Relaxed crystal structures

K2MnBr6 (I4/m), relaxed in r2SCAN:
{"group": "I4/m", "cell": {"a": 7.173, "c": 10.607}, "sites": [["K", "4d", 0, 0.5, 0.25], ["Mn", "2a", 0, 0, 0], ["Br", "4e", 0, 0, 0.2322], ["Br", "8h", 0.2045, 0.2744, 0]]}

MnBr2 (P-3m1), relaxed in r2SCAN:
{"group": "P-3m1", "cell": {"a": 3.862, "c": 6.521}, "sites": [["Mn", "1a", 0, 0, 0], ["Br", "2d", "1/3", "2/3", 0.2314]]}

MnBr3 (C2/m), relaxed in r2SCAN:
{"group": "C2/m", "cell": {"a": 6.831, "b": 10.769, "c": 6.989, "beta": 113.76}, "sites": [["Mn", "4g", 0, 0.1707, 0], ["Br", "4i", 0.2114, 0, 0.2312], ["Br", "8j", 0.2426, 0.3226, 0.2271]]}

KMnBr4 (P-1), relaxed in r2SCAN:
{"group": "P-1", "cell": {"a": 8.926, "b": 8.983, "c": 9.008, "alpha": 110.3, "beta": 107.97, "gamma": 108.85}, "sites": [["K", "1a", 0, 0, 0], ["K", "1e", 0.5, 0.5, 0], ["K", "1f", 0.5, 0, 0.5], ["Mn", "1b", 0, 0, 0.5], ["Mn", "1d", 0.5, 0, 0], ["Mn", "1h", 0.5, 0.5, 0.5], ["Br", "2i", 0.0158, 0.271, 0.6991], ["Br", "2i", 0.2358, 0.1789, 0.4476], ["Br", "2i", 0.2729, 0.0505, 0.8136], ["Br", "2i", 0.2739, 0.8045, 0.0396], ["Br", "2i", 0.2818, 0.4641, 0.2317], ["Br", "2i", 0.4007, 0.6879, 0.6766]]}

KMnBr3 (Pnma), relaxed in r2SCAN:
{"group": "Pnma", "cell": {"a": 7.554, "b": 10.512, "c": 7.319}, "sites": [["K", "4c", 0.0677, 0.25, 0.9788], ["Mn", "4b", 0, 0, 0.5], ["Br", "4c", 0.4921, 0.25, 0.0789], ["Br", "8d", 0.2977, 0.0389, 0.7008]]}

K4Mn3Br12 (I4/m), relaxed in r2SCAN:
{"group": "I4/m", "cell": {"a": 10.151, "c": 11.152}, "sites": [["K", "8f", 0.25, 0.25, 0.25], ["Mn", "2a", 0, 0, 0], ["Mn", "4c", 0, 0.5, 0], ["Br", "4d", 0, 0.5, 0.25], ["Br", "4e", 0, 0, 0.2239], ["Br", "8h", 0.0591, 0.2562, 0], ["Br", "8h", 0.2353, 0.5485, 0]]}

KMnBr4 (I41/a), relaxed in r2SCAN:
{"group": "I4_1/a", "origin": 2, "cell": {"a": 7.315, "c": 15.454}, "sites": [["Mn", "4a", 0, 0.25, 0.125], ["K", "4b", 0, 0.25, 0.625], ["Br", "16f", 0.1395, -0.0107, 0.1885]]}

MnBr3 (R-3c), relaxed in r2SCAN:
{"group": "R-3c", "cell": {"a": 6.492, "c": 17.386}, "sites": [["Mn", "6b", 0, 0, 0], ["Br", "18e", 0.3531, 0, 0.25]]}
